Relaxed structures: Fm-3m Rb2O(100) on Fd-3m Si(100)

5 cells of Rb2O(100) on 8 of Si(100), with [031] along [001]; the film is strained by +2.4% and +2.4% in the plane and −0.5% along its normal. The learned potential PET-MAD placed the film on the substrate, for up to three pairs of terminations. DFT then relaxed up to 6 Å on each side of the interface, with the rest of the substrate held and the rest of the film rigid, and the same atoms of each slab alone.

The interface (16 H, 30 O, 60 Rb and 136 Si atoms), relaxed in r2SCAN+rVV10:
242
Lattice="7.6806 7.6806 0 -7.6806 7.6806 0 0 0 60.48" pbc="T T F"
H -1.917 5.5 7.633
H 1.923 5.5 7.633
H -5.758 9.34 7.633
H -1.918 9.34 7.633
H 1.923 9.34 7.633
H 5.763 9.34 7.633
H -1.917 13.18 7.633
H 1.923 13.18 7.633
H -1.926 3.691 8.783
H 1.915 3.691 8.783
H -5.766 7.531 8.783
H -1.926 7.531 8.783
H 1.915 7.531 8.783
H 5.755 7.531 8.783
H -1.926 11.371 8.783
H 1.915 11.371 8.783
Si -1.921 2.223 9.006
Si 1.92 2.223 9.006
Si -5.761 6.063 9.006
Si -1.921 6.063 9.006
Si 1.92 6.063 9.006
Si 5.76 6.063 9.006
Si -1.92 9.904 9.006
Si 1.92 9.904 9.006
Si -0.001 1.895 10.297
Si -3.842 5.736 10.297
Si -0.001 5.736 10.297
Si 3.839 5.736 10.297
Si -3.842 9.576 10.297
Si -0.001 9.576 10.297
Si 3.839 9.576 10.297
Si -0.001 13.416 10.297
Si 0 3.818 11.654
Si -3.84 7.658 11.654
Si 0 7.658 11.654
Si 3.84 7.658 11.654
Si -3.84 11.499 11.654
Si 0 11.499 11.654
Si 3.84 11.498 11.654
Si 0 15.339 11.654
Si -1.92 3.842 13.01
Si 1.92 3.842 13.01
Si -5.761 7.683 13.01
Si -1.921 7.683 13.01
Si 1.92 7.683 13.01
Si 5.76 7.683 13.01
Si -1.92 11.523 13.01
Si 1.92 11.523 13.01
Si -1.92 1.92 14.365
Si 1.92 1.92 14.365
Si -5.76 5.76 14.365
Si -1.92 5.76 14.365
Si 1.92 5.76 14.365
Si 5.76 5.76 14.365
Si -1.92 9.601 14.365
Si 1.92 9.601 14.365
Si 0 1.92 15.722
Si -3.84 5.76 15.722
Si 0 5.76 15.722
Si 3.84 5.76 15.722
Si -3.84 9.601 15.722
Si 0 9.601 15.722
Si 3.84 9.601 15.722
Si 0 13.441 15.722
Si 0 0 17.08
Si -3.84 3.84 17.08
Si 0 3.84 17.08
Si 3.84 3.84 17.08
Si -3.84 7.681 17.08
Si 0 7.681 17.08
Si 3.84 7.681 17.08
Si 0 11.521 17.08
Si -1.92 3.84 18.438
Si 1.92 3.84 18.438
Si -5.76 7.681 18.438
Si -1.92 7.681 18.438
Si 1.92 7.681 18.438
Si 5.76 7.681 18.438
Si -1.92 11.521 18.438
Si 1.92 11.521 18.438
Si -1.92 1.92 19.796
Si 1.92 1.92 19.796
Si -5.76 5.76 19.796
Si -1.92 5.76 19.796
Si 1.92 5.76 19.796
Si 5.76 5.76 19.796
Si -1.92 9.601 19.796
Si 1.92 9.601 19.796
Si 0 1.92 21.153
Si -3.84 5.76 21.153
Si 0 5.76 21.153
Si 3.84 5.76 21.153
Si -3.84 9.601 21.153
Si 0 9.601 21.153
Si 3.84 9.601 21.153
Si 0 13.441 21.153
Si 0 0 22.511
Si -3.84 3.84 22.511
Si 0 3.84 22.511
Si 3.84 3.84 22.511
Si -3.84 7.681 22.511
Si 0 7.681 22.511
Si 3.84 7.681 22.511
Si 0 11.521 22.511
Si -1.92 3.84 23.869
Si 1.92 3.84 23.869
Si -5.76 7.681 23.869
Si -1.92 7.681 23.869
Si 1.92 7.681 23.869
Si 5.76 7.681 23.869
Si -1.92 11.521 23.869
Si 1.92 11.521 23.869
Si -1.92 1.92 25.227
Si 1.92 1.92 25.227
Si -5.76 5.76 25.227
Si -1.92 5.76 25.227
Si 1.92 5.76 25.227
Si 5.76 5.76 25.227
Si -1.92 9.601 25.227
Si 1.92 9.601 25.227
Si -3.838 5.756 26.509
Si 3.839 5.762 26.536
Si -3.845 9.626 26.522
Si 3.839 9.587 26.523
Si 0.004 13.45 26.649
Si 0 1.93 26.662
Si 0.005 5.751 26.661
Si 0.001 9.592 26.651
Si -3.779 3.84 27.819
Si -3.829 7.683 27.805
Si 3.827 3.84 27.865
Si 3.867 7.687 27.862
Si -0.026 11.519 28.038
Si 0.025 3.845 28.097
Si 0.03 7.679 28.067
Si 7.655 7.681 28.065
Si -2.01 3.857 29.344
Si -2.005 7.606 29.3
Si 5.652 7.673 29.348
Si -5.668 7.772 29.299
Si 1.996 11.49 29.291
Si 2.051 3.863 29.364
Si 2.025 7.518 29.386
Si -1.998 11.67 29.37
Si -4.719 5.778 30.052
Si 2.973 9.529 30.086
Si -2.876 9.637 30.062
Si -2.495 5.761 30.733
Si 5.118 5.826 30.732
Si -5.14 9.612 30.7
Si 5.229 9.61 30.671
Si 2.613 5.701 30.764
Rb 0.566 14.685 32.631
Rb -0.095 3.84 32.667
Rb -0.504 8.299 32.778
Rb -3.078 11.295 33.299
Rb 3.685 7.771 33.378
O -1.883 8.967 34.861
O 4.222 5.536 35.12
O -6.596 7.037 35.128
O 2.66 9.691 35.096
O -0.384 4.008 35.216
Rb -4.213 7.898 36.025
Rb 1.976 12.348 36.116
Rb -2.724 3.11 36.187
Rb 1.895 4.741 36.332
Rb -1.248 6.31 36.288
Rb 0.382 1.667 36.379
Rb 0.362 9.357 36.356
Rb -1.134 13.948 36.359
Rb -2.659 10.941 36.538
Rb 3.434 7.685 36.611
O -3.456 5.498 38.054
O -4.968 10.118 38.146
O 1.109 7.024 38.184
O 5.745 8.562 38.189
O -0.38 11.639 38.167
Rb 0.378 1.659 39.69
Rb -2.695 3.195 39.69
Rb 1.914 4.731 39.69
Rb -1.158 6.268 39.69
Rb -4.231 7.804 39.69
Rb 3.45 7.804 39.69
Rb 0.378 9.34 39.69
Rb -2.695 10.876 39.69
Rb 1.914 12.412 39.69
Rb -1.158 13.948 39.69
O -0.391 3.963 41.359
O 4.218 5.5 41.359
O -6.535 7.036 41.359
O -1.927 8.572 41.359
O 2.682 10.108 41.359
Rb 0.378 1.659 43.027
Rb -2.695 3.195 43.027
Rb 1.914 4.731 43.027
Rb -1.158 6.268 43.027
Rb -4.231 7.804 43.027
Rb 3.45 7.804 43.027
Rb 0.378 9.34 43.027
Rb -2.695 10.876 43.027
Rb 1.914 12.412 43.027
Rb -1.158 13.948 43.027
O -3.463 5.5 44.696
O 1.146 7.036 44.696
O 5.754 8.572 44.696
O -4.999 10.108 44.696
O -0.391 11.644 44.696
Rb 0.378 1.659 46.364
Rb -2.695 3.195 46.364
Rb 1.914 4.731 46.364
Rb -1.158 6.268 46.364
Rb -4.231 7.804 46.364
Rb 3.45 7.804 46.364
Rb 0.378 9.34 46.364
Rb -2.695 10.876 46.364
Rb 1.914 12.412 46.364
Rb -1.158 13.948 46.364
O -0.388 3.96 48.003
O 4.22 5.496 48.003
O -6.533 7.032 48.003
O -1.924 8.568 48.003
O 2.684 10.104 48.003
Rb -2.693 3.19 49.529
Rb 1.915 4.726 49.529
Rb -4.229 7.798 49.529
Rb 0.379 9.335 49.529
Rb -1.157 13.943 49.529
Rb 0.381 1.658 49.995
Rb -1.155 6.266 49.995
Rb 3.453 7.802 49.995
Rb -2.692 10.874 49.995
Rb 1.917 12.41 49.995
O -3.455 5.497 51.333
O 1.153 7.033 51.333
O 5.761 8.569 51.333
O -4.992 10.106 51.333
O -0.383 11.642 51.333
Rb -2.678 3.231 52.81
Rb 1.931 4.767 52.81
Rb -4.214 7.839 52.81
Rb 0.395 9.375 52.81
Rb -1.141 13.983 52.81

The strained slab of Fm-3m Rb2O(100) alone (30 O and 60 Rb atoms), relaxed in r2SCAN+rVV10:
90
Lattice="7.6806 7.6806 0 -7.6806 7.6806 0 0 0 33.6" pbc="T T F"
Rb -0.922 3.97 6.775
Rb -5.998 6.576 6.808
Rb 0.342 9.068 7.235
Rb 3.999 7.705 7.322
Rb -3.15 11.048 7.314
O 2.549 9.527 8.714
O 4.214 5.534 8.824
O -1.826 9.169 8.755
O -0.513 3.986 9.123
O -6.43 7.062 9.109
Rb -4.123 8.009 10.247
Rb -2.802 3.062 10.295
Rb 1.859 4.734 10.252
Rb -1.224 6.311 10.324
Rb 1.964 12.428 10.342
Rb -1.121 14.025 10.268
Rb 0.392 1.685 10.373
Rb 3.361 7.667 10.543
Rb 0.366 9.405 10.493
Rb -2.633 11.089 10.55
O -3.462 5.513 12.028
O 1.092 7.054 12.123
O 5.715 8.58 12.1
O -4.951 10.162 12.101
O -0.333 11.697 12.125
Rb 0.387 1.685 13.713
Rb -2.685 3.221 13.713
Rb 1.923 4.757 13.713
Rb -1.149 6.294 13.713
Rb -4.221 7.83 13.713
Rb 3.459 7.83 13.713
Rb 0.387 9.366 13.713
Rb -2.685 10.902 13.713
Rb 1.923 12.438 13.713
Rb -1.149 13.974 13.713
O -0.381 3.989 15.382
O 4.227 5.526 15.382
O -6.526 7.062 15.382
O -1.917 8.598 15.382
O 2.691 10.134 15.382
Rb 0.387 1.685 17.05
Rb -2.685 3.221 17.05
Rb 1.923 4.757 17.05
Rb -1.149 6.294 17.05
Rb -4.221 7.83 17.05
Rb 3.459 7.83 17.05
Rb 0.387 9.366 17.05
Rb -2.685 10.902 17.05
Rb 1.923 12.438 17.05
Rb -1.149 13.974 17.05
O -3.453 5.526 18.719
O 1.155 7.062 18.719
O 5.763 8.598 18.719
O -4.99 10.134 18.719
O -0.381 11.67 18.719
Rb 0.387 1.685 20.387
Rb -2.685 3.221 20.387
Rb 1.923 4.757 20.387
Rb -1.149 6.294 20.387
Rb -4.221 7.83 20.387
Rb 3.459 7.83 20.387
Rb 0.387 9.366 20.387
Rb -2.685 10.902 20.387
Rb 1.923 12.438 20.387
Rb -1.149 13.974 20.387
O -0.379 3.986 22.026
O 4.229 5.522 22.026
O -6.524 7.058 22.026
O -1.915 8.594 22.026
O 2.693 10.13 22.026
Rb -2.684 3.216 23.552
Rb 1.925 4.752 23.552
Rb -4.22 7.824 23.552
Rb 0.389 9.361 23.552
Rb -1.148 13.969 23.552
Rb 0.39 1.683 24.018
Rb -1.146 6.292 24.018
Rb 3.462 7.828 24.018
Rb -2.682 10.9 24.018
Rb 1.926 12.436 24.018
O -3.446 5.523 25.356
O 1.162 7.059 25.356
O 5.771 8.595 25.356
O -4.982 10.132 25.356
O -0.374 11.668 25.356
Rb -2.668 3.257 26.833
Rb 1.94 4.793 26.833
Rb -4.204 7.865 26.833
Rb 0.404 9.401 26.833
Rb -1.132 14.009 26.833
